Relaxed structures: P6422 TaSi2(10-10) on Pm-3m ScF3(110)

3 cells of TaSi2(10-10) on 4 of ScF3(110), with [1-21-3] along [001]; the film is strained by +0.5% and −2.4% in the plane and +0.4% along its normal. The learned potential PET-MAD placed the film on the substrate, for up to three pairs of terminations. DFT then relaxed up to 6 Å on each side of the interface, with the rest of the substrate held and the rest of the film rigid, and the same atoms of each slab alone.

The interface (84 F, 28 Sc, 54 Si and 27 Ta atoms), relaxed in r2SCAN+rVV10:
193
Lattice="8.0631 0 0 0 11.403 0 0 0 46.08" pbc="T T F"
F 0 0.717 6.913
F 4.031 0.717 6.913
F 0 6.419 6.913
F 4.031 6.419 6.913
Sc 0.005 0.013 8.601
Sc 4.037 0.013 8.601
F 2.02 5.467 8.631
F 6.052 5.467 8.631
Sc 0.005 5.714 8.601
Sc 4.037 5.714 8.601
F 2.02 11.169 8.631
F 6.052 11.169 8.631
F -0.001 4.084 9.832
F 4.031 4.084 9.832
F -0.001 9.786 9.832
F 4.031 9.786 9.832
F 0.001 1.382 10.006
F 4.033 1.382 10.006
F 0.001 7.084 10.006
F 4.033 7.084 10.006
Sc 0.003 2.854 11.392
F 2.018 2.85 11.418
Sc 4.035 2.854 11.392
F 6.05 2.85 11.418
Sc 0.003 8.555 11.392
F 2.018 8.552 11.418
Sc 4.035 8.555 11.392
F 6.05 8.552 11.418
F 0 1.425 12.809
F 4.032 1.425 12.809
F 0 4.276 12.809
F 4.032 4.276 12.809
F 0 7.127 12.809
F 4.032 7.127 12.809
F 0 9.978 12.809
F 4.032 9.978 12.809
Sc 0 0 14.234
F 2.016 0 14.234
Sc 4.032 0 14.234
F 6.047 0 14.234
Sc 0 5.702 14.234
F 2.016 5.702 14.234
Sc 4.032 5.702 14.234
F 6.047 5.702 14.234
F 0 1.425 15.659
F 4.032 1.425 15.659
F 0 4.276 15.659
F 4.032 4.276 15.659
F 0 7.127 15.659
F 4.032 7.127 15.659
F 0 9.978 15.659
F 4.032 9.978 15.659
Sc 0 2.851 17.085
F 2.016 2.851 17.085
Sc 4.032 2.851 17.085
F 6.047 2.851 17.085
Sc 0 8.552 17.085
F 2.016 8.552 17.085
Sc 4.032 8.552 17.085
F 6.047 8.552 17.085
F 0 1.425 18.51
F 4.032 1.425 18.51
F 0 4.276 18.51
F 4.032 4.276 18.51
F 0 7.127 18.51
F 4.032 7.127 18.51
F 0 9.978 18.51
F 4.032 9.978 18.51
Sc 0 0 19.936
F 2.016 0 19.936
Sc 4.032 0 19.936
F 6.047 0 19.936
Sc 0 5.702 19.936
F 2.016 5.702 19.936
Sc 4.032 5.702 19.936
F 6.047 5.702 19.936
F 0 1.425 21.361
F 4.032 1.425 21.361
F 0 4.276 21.361
F 4.032 4.276 21.361
F 0 7.127 21.361
F 4.032 7.127 21.361
F 0 9.978 21.361
F 4.032 9.978 21.361
F 6.043 2.752 22.691
Sc 0.008 2.806 22.764
Sc 4.031 2.857 22.807
F 2.005 3.101 22.835
F 1.992 8.462 22.829
Sc 8.046 8.546 22.789
Sc 4.018 8.562 22.799
F 6.04 8.671 22.796
F 3.729 1.168 23.824
F 7.832 6.847 23.859
F 0.318 1.29 24.112
F 4.111 7.113 24.214
F 3.933 9.996 24.161
F 0.093 9.916 24.318
F 7.696 3.946 24.376
F 4.239 4.199 24.396
F 5.971 1.289 25.129
F 1.979 5.463 25.086
Sc 0.037 5.587 25.372
Sc 4.26 0.139 25.468
Sc 7.524 0.069 25.45
Sc 3.893 5.75 25.681
F 5.913 10.311 25.68
F 5.978 5.903 25.905
F 3.448 2.005 26.074
F 2.39 10.751 26.061
F 8.045 7.323 26.343
F 3.032 7.52 26.659
Ta 4.103 2.595 27.867
Ta 6.891 6.519 27.913
Ta 1.566 10.336 27.875
Si 0.129 0.924 28.168
Si 0.036 4.364 28.25
Si 5.329 0.485 28.342
Si 3.025 4.82 28.28
Si 2.699 8.047 28.333
Si 5.658 8.591 28.437
Si 5.513 4.547 28.917
Si 0.203 8.394 29.026
Si 2.827 0.767 29.111
Ta 6.662 2.344 29.748
Ta 1.708 3.009 29.767
Ta 1.294 6.165 29.804
Ta 4.392 6.721 29.845
Ta 3.963 9.93 29.785
Ta 7.076 10.561 29.797
Si 4.197 2.66 30.586
Si 6.879 6.455 30.587
Si 1.484 10.261 30.59
Si 5.333 0.489 31.181
Si 0.337 1.033 31.168
Si 8.004 4.293 31.172
Si 3.039 4.817 31.19
Si 2.648 8.096 31.198
Si 5.727 8.605 31.186
Ta 2.838 0.759 31.853
Ta 5.521 4.563 31.865
Ta 0.155 8.359 31.869
Si 6.632 2.3 32.485
Si 1.732 3.019 32.482
Si 1.254 6.095 32.493
Si 4.425 6.813 32.518
Si 3.943 9.896 32.497
Si 7.108 10.624 32.491
Si 4.181 2.658 33.177
Si 6.872 6.458 33.189
Si 1.494 10.265 33.187
Ta 5.311 0.434 33.932
Ta 0.366 1.083 33.935
Ta 7.999 4.235 33.932
Ta 3.054 4.884 33.935
Ta 2.624 8.036 33.932
Ta 5.741 8.685 33.935
Si 2.839 0.759 34.697
Si 5.527 4.56 34.697
Si 0.151 8.361 34.697
Si 6.654 2.384 35.32
Si 1.712 2.937 35.32
Si 1.279 6.185 35.32
Si 4.399 6.738 35.32
Si 3.967 9.986 35.32
Si 7.087 10.539 35.32
Ta 4.181 2.659 35.969
Ta 6.869 6.46 35.969
Ta 1.494 10.261 35.969
Si 5.269 0.371 36.599
Si 0.413 1.151 36.599
Si 7.957 4.172 36.599
Si 3.101 4.952 36.599
Si 2.582 7.973 36.599
Si 5.789 8.753 36.599
Si 2.838 0.758 37.399
Si 5.526 4.559 37.399
Si 0.151 8.36 37.399
Ta 6.625 2.281 38.026
Ta 1.747 3.037 38.024
Ta 1.25 6.082 38.026
Ta 4.435 6.838 38.024
Ta 3.937 9.883 38.026
Ta 7.122 10.639 38.024
Si 4.184 2.657 38.747
Si 6.872 6.458 38.747
Si 1.497 10.259 38.747
Si 5.033 0.427 39.209
Si 0.662 1.089 39.208
Si 7.721 4.228 39.209
Si 3.349 4.889 39.208
Si 2.345 8.029 39.209
Si 6.037 8.691 39.208

The strained slab of P6422 TaSi2(10-10) alone (54 Si and 27 Ta atoms), relaxed in r2SCAN+rVV10:
81
Lattice="8.0631 0 0 0 11.403 0 0 0 25.6" pbc="T T F"
Ta 4.171 2.654 7.118
Ta 6.858 6.455 7.119
Ta 1.483 10.256 7.118
Si 5.395 0.538 7.497
Si 0.25 0.964 7.488
Si 0.02 4.339 7.497
Si 2.938 4.765 7.488
Si 2.708 8.14 7.497
Si 5.625 8.566 7.487
Si 2.834 0.749 8.175
Si 5.522 4.549 8.175
Si 0.146 8.351 8.174
Ta 6.673 2.365 8.968
Ta 1.68 2.934 8.968
Ta 1.297 6.166 8.968
Ta 4.368 6.735 8.968
Ta 3.985 9.967 8.968
Ta 7.056 10.536 8.968
Si 4.176 2.65 9.739
Si 6.864 6.451 9.739
Si 1.488 10.252 9.739
Si 5.33 0.501 10.351
Si 0.334 0.997 10.351
Si 8.018 4.302 10.351
Si 3.022 4.798 10.351
Si 2.642 8.103 10.351
Si 5.71 8.599 10.351
Ta 2.832 0.75 11.025
Ta 5.519 4.551 11.026
Ta 0.144 8.352 11.026
Si 6.628 2.291 11.672
Si 1.724 3.009 11.673
Si 1.253 6.092 11.672
Si 4.412 6.811 11.673
Si 3.94 9.893 11.672
Si 7.1 10.612 11.673
Si 4.176 2.651 12.359
Si 6.863 6.452 12.359
Si 1.488 10.253 12.359
Ta 5.304 0.426 13.108
Ta 0.359 1.074 13.11
Ta 7.992 4.227 13.108
Ta 3.046 4.875 13.11
Ta 2.617 8.028 13.108
Ta 5.734 8.676 13.11
Si 2.832 0.751 13.873
Si 5.519 4.552 13.873
Si 0.144 8.353 13.873
Si 6.647 2.376 14.496
Si 1.705 2.929 14.496
Si 1.272 6.177 14.496
Si 4.392 6.73 14.496
Si 3.959 9.978 14.496
Si 7.08 10.531 14.496
Ta 4.174 2.651 15.145
Ta 6.862 6.452 15.145
Ta 1.487 10.252 15.145
Si 5.262 0.363 15.775
Si 0.406 1.143 15.774
Si 7.95 4.164 15.775
Si 3.094 4.944 15.774
Si 2.574 7.965 15.775
Si 5.782 8.745 15.774
Si 2.831 0.749 16.574
Si 5.519 4.55 16.574
Si 0.144 8.351 16.574
Ta 6.618 2.273 17.201
Ta 1.74 3.029 17.2
Ta 1.242 6.074 17.201
Ta 4.428 6.83 17.2
Ta 3.93 9.875 17.201
Ta 7.115 10.631 17.2
Si 4.177 2.649 17.922
Si 6.865 6.45 17.922
Si 1.49 10.251 17.922
Si 5.026 0.419 18.384
Si 0.654 1.08 18.384
Si 7.714 4.22 18.384
Si 3.342 4.881 18.384
Si 2.338 8.021 18.384
Si 6.03 8.682 18.384

The interface (84 F, 28 Sc, 54 Si and 27 Ta atoms), relaxed in r2SCAN+rVV10:
193
Lattice="8.0631 0 0 0 11.403 0 0 0 46.08" pbc="T T F"
F 0 0.717 6.731
F 4.031 0.717 6.731
F 0 6.419 6.731
F 4.031 6.419 6.731
Sc 0.005 0.013 8.419
Sc 4.037 0.013 8.419
F 2.02 5.467 8.449
F 6.052 5.467 8.449
Sc 0.005 5.714 8.419
Sc 4.037 5.714 8.419
F 2.02 11.169 8.449
F 6.052 11.169 8.449
F -0.001 4.084 9.65
F 4.031 4.084 9.65
F -0.001 9.786 9.65
F 4.031 9.786 9.65
F 0.001 1.382 9.824
F 4.033 1.382 9.824
F 0.001 7.084 9.824
F 4.033 7.084 9.824
Sc 0.003 2.854 11.21
F 2.018 2.85 11.236
Sc 4.035 2.854 11.21
F 6.05 2.85 11.236
Sc 0.003 8.555 11.21
F 2.018 8.552 11.236
Sc 4.035 8.555 11.21
F 6.05 8.552 11.236
F 0 1.425 12.627
F 4.032 1.425 12.627
F 0 4.276 12.627
F 4.032 4.276 12.627
F 0 7.127 12.627
F 4.032 7.127 12.627
F 0 9.978 12.627
F 4.032 9.978 12.627
Sc 0 0 14.052
F 2.016 0 14.052
Sc 4.032 0 14.052
F 6.047 0 14.052
Sc 0 5.702 14.052
F 2.016 5.702 14.052
Sc 4.032 5.702 14.052
F 6.047 5.702 14.052
F 0 1.425 15.477
F 4.032 1.425 15.477
F 0 4.276 15.477
F 4.032 4.276 15.477
F 0 7.127 15.477
F 4.032 7.127 15.477
F 0 9.978 15.477
F 4.032 9.978 15.477
Sc 0 2.851 16.903
F 2.016 2.851 16.903
Sc 4.032 2.851 16.903
F 6.047 2.851 16.903
Sc 0 8.552 16.903
F 2.016 8.552 16.903
Sc 4.032 8.552 16.903
F 6.047 8.552 16.903
F 0 1.425 18.328
F 4.032 1.425 18.328
F 0 4.276 18.328
F 4.032 4.276 18.328
F 0 7.127 18.328
F 4.032 7.127 18.328
F 0 9.978 18.328
F 4.032 9.978 18.328
Sc 0 0 19.753
F 2.016 0 19.753
Sc 4.032 0 19.753
F 6.047 0 19.753
Sc 0 5.702 19.753
F 2.016 5.702 19.753
Sc 4.032 5.702 19.753
F 6.047 5.702 19.753
F 0 1.425 21.179
F 4.032 1.425 21.179
F 0 4.276 21.179
F 4.032 4.276 21.179
F 0 7.127 21.179
F 4.032 7.127 21.179
F 0 9.978 21.179
F 4.032 9.978 21.179
F 6.073 8.478 22.544
Sc 4.003 2.8 22.605
F 6.025 2.802 22.556
Sc 8.041 2.815 22.593
F 1.993 2.953 22.579
Sc 0.011 8.612 22.622
F 2.035 8.594 22.62
Sc 4.059 8.588 22.59
F 3.762 1.279 23.891
F 4.198 10.092 23.899
F 8.03 1.343 23.956
F 7.937 10.106 23.974
F 8.009 4.072 24.15
F 4.104 7.337 24.148
F 4.207 3.999 24.199
F 0.096 7.374 24.203
F 2.125 5.63 24.924
Sc 4.134 5.686 25.228
F 6.159 5.769 25.207
Sc 0.128 5.695 25.253
F 5.907 0.377 25.411
Sc 3.899 11.372 25.416
Sc 7.938 0.066 25.492
F 1.873 11.139 25.452
F 0.84 1.958 26.311
F 3.557 9.381 26.286
F 7.026 9.66 26.347
F 3.638 1.715 26.466
Si 0.615 5.614 27.871
Si 4.004 5.701 27.877
Si 1.133 1.96 28.003
Si 3.429 9.367 28.004
Si 6.744 9.488 28.055
Si 6.059 1.808 28.212
Si 3.599 1.832 28.336
Si 6.353 5.692 28.596
Si 1.056 9.468 28.638
Ta 7.862 0.219 29.319
Ta 7.54 3.504 29.344
Ta 2.461 4.049 29.294
Ta 2.193 7.234 29.301
Ta 5.169 7.878 29.325
Ta 4.852 11.091 29.287
Si 4.974 3.775 29.928
Si 7.721 7.548 29.929
Si 2.336 11.384 29.978
Si 6.153 1.63 30.72
Si 1.168 2.112 30.714
Si 0.784 5.431 30.692
Si 3.871 5.899 30.681
Si 3.482 9.228 30.719
Si 6.554 9.698 30.721
Ta 3.659 1.874 31.348
Ta 6.356 5.664 31.368
Ta 0.991 9.467 31.355
Si 7.952 0.309 32.004
Si 7.447 3.416 32.019
Si 2.559 4.12 31.989
Si 2.089 7.212 31.987
Si 5.256 7.918 32.003
Si 4.765 11.027 31.995
Si 5.004 3.765 32.65
Si 7.709 7.57 32.644
Si 2.328 11.37 32.642
Ta 6.141 1.542 33.429
Ta 1.195 2.19 33.431
Ta 0.765 5.343 33.429
Ta 3.882 5.991 33.431
Ta 3.453 9.143 33.429
Ta 6.57 9.792 33.431
Si 3.668 1.869 34.188
Si 6.356 5.67 34.188
Si 0.981 9.471 34.188
Si 7.893 0.243 34.836
Si 7.505 3.492 34.835
Si 2.517 4.044 34.836
Si 2.13 7.293 34.835
Si 5.205 7.845 34.836
Si 4.817 11.094 34.835
Ta 5.012 3.766 35.457
Ta 7.7 7.567 35.457
Ta 2.325 11.368 35.457
Si 6.107 1.52 36.157
Si 1.228 2.213 36.16
Si 0.732 5.321 36.157
Si 3.916 6.014 36.16
Si 3.419 9.122 36.157
Si 6.604 9.815 36.16
Si 3.667 1.867 36.727
Si 6.355 5.668 36.727
Si 0.98 9.469 36.727
Ta 7.92 0.279 37.539
Ta 7.48 3.451 37.542
Ta 2.545 4.08 37.539
Ta 2.104 7.252 37.542
Ta 5.232 7.881 37.539
Ta 4.792 11.053 37.542
Si 5.009 3.771 38.313
Si 7.696 7.572 38.313
Si 2.321 11.373 38.313
Si 6.133 1.444 39.013
Si 1.223 2.276 39.014
Si 0.757 5.245 39.013
Si 3.91 6.077 39.014
Si 3.445 9.046 39.013
Si 6.598 9.878 39.014
Ta 3.677 1.859 39.325
Ta 6.364 5.66 39.325
Ta 0.989 9.461 39.325

The strained slab of P6422 TaSi2(10-10) alone (54 Si and 27 Ta atoms), relaxed in r2SCAN+rVV10:
81
Lattice="8.0631 0 0 0 11.403 0 0 0 25.6" pbc="T T F"
Si 6.025 1.834 7.122
Si 1.353 1.962 7.125
Si 0.65 5.635 7.122
Si 4.04 5.763 7.125
Si 3.337 9.436 7.122
Si 6.728 9.564 7.125
Si 3.689 1.899 7.691
Si 6.377 5.7 7.691
Si 1.002 9.501 7.691
Ta 7.883 0.288 8.359
Ta 7.557 3.51 8.359
Ta 2.507 4.089 8.359
Ta 2.182 7.311 8.359
Ta 5.195 7.89 8.359
Ta 4.869 11.112 8.359
Si 2.345 -0.001 9.023
Si 5.032 3.8 9.023
Si 7.72 7.601 9.023
Si 6.173 1.649 9.748
Si 1.203 2.15 9.749
Si 0.798 5.449 9.748
Si 3.891 5.951 9.749
Si 3.486 9.251 9.748
Si 6.579 9.752 9.749
Ta 3.688 1.899 10.441
Ta 6.376 5.7 10.441
Ta 1.001 9.501 10.441
Si 7.971 0.351 11.062
Si 7.469 3.447 11.062
Si 2.595 4.152 11.062
Si 2.094 7.247 11.062
Si 5.283 7.953 11.062
Si 4.781 11.049 11.062
Si 2.345 -0.001 11.729
Si 5.033 3.8 11.729
Si 7.72 7.601 11.729
Ta 6.161 1.574 12.495
Ta 1.215 2.223 12.497
Ta 0.785 5.375 12.495
Ta 3.903 6.024 12.497
Ta 3.473 9.176 12.495
Ta 6.59 9.825 12.497
Si 3.689 1.901 13.254
Si 6.376 5.702 13.254
Si 1.001 9.503 13.254
Si 7.913 0.276 13.902
Si 7.525 3.525 13.901
Si 2.538 4.077 13.902
Si 2.15 7.326 13.901
Si 5.225 7.878 13.902
Si 4.838 11.127 13.901
Ta 5.033 3.799 14.523
Ta 7.72 7.599 14.523
Ta 2.345 11.4 14.523
Si 6.127 1.553 15.223
Si 1.249 2.245 15.225
Si 0.752 5.354 15.223
Si 3.936 6.046 15.225
Si 3.439 9.155 15.223
Si 6.624 9.847 15.225
Si 3.688 1.9 15.793
Si 6.375 5.701 15.793
Si 1 9.502 15.793
Ta 7.941 0.312 16.605
Ta 7.5 3.484 16.608
Ta 2.565 4.113 16.605
Ta 2.125 7.285 16.608
Ta 5.253 7.914 16.605
Ta 4.812 11.085 16.608
Si 2.341 0.003 17.379
Si 5.029 3.804 17.379
Si 7.717 7.605 17.379
Si 6.153 1.477 18.079
Si 1.243 2.308 18.079
Si 0.778 5.278 18.079
Si 3.931 6.11 18.079
Si 3.466 9.079 18.079
Si 6.618 9.911 18.079
Ta 3.697 1.892 18.391
Ta 6.385 5.693 18.391
Ta 1.009 9.494 18.391
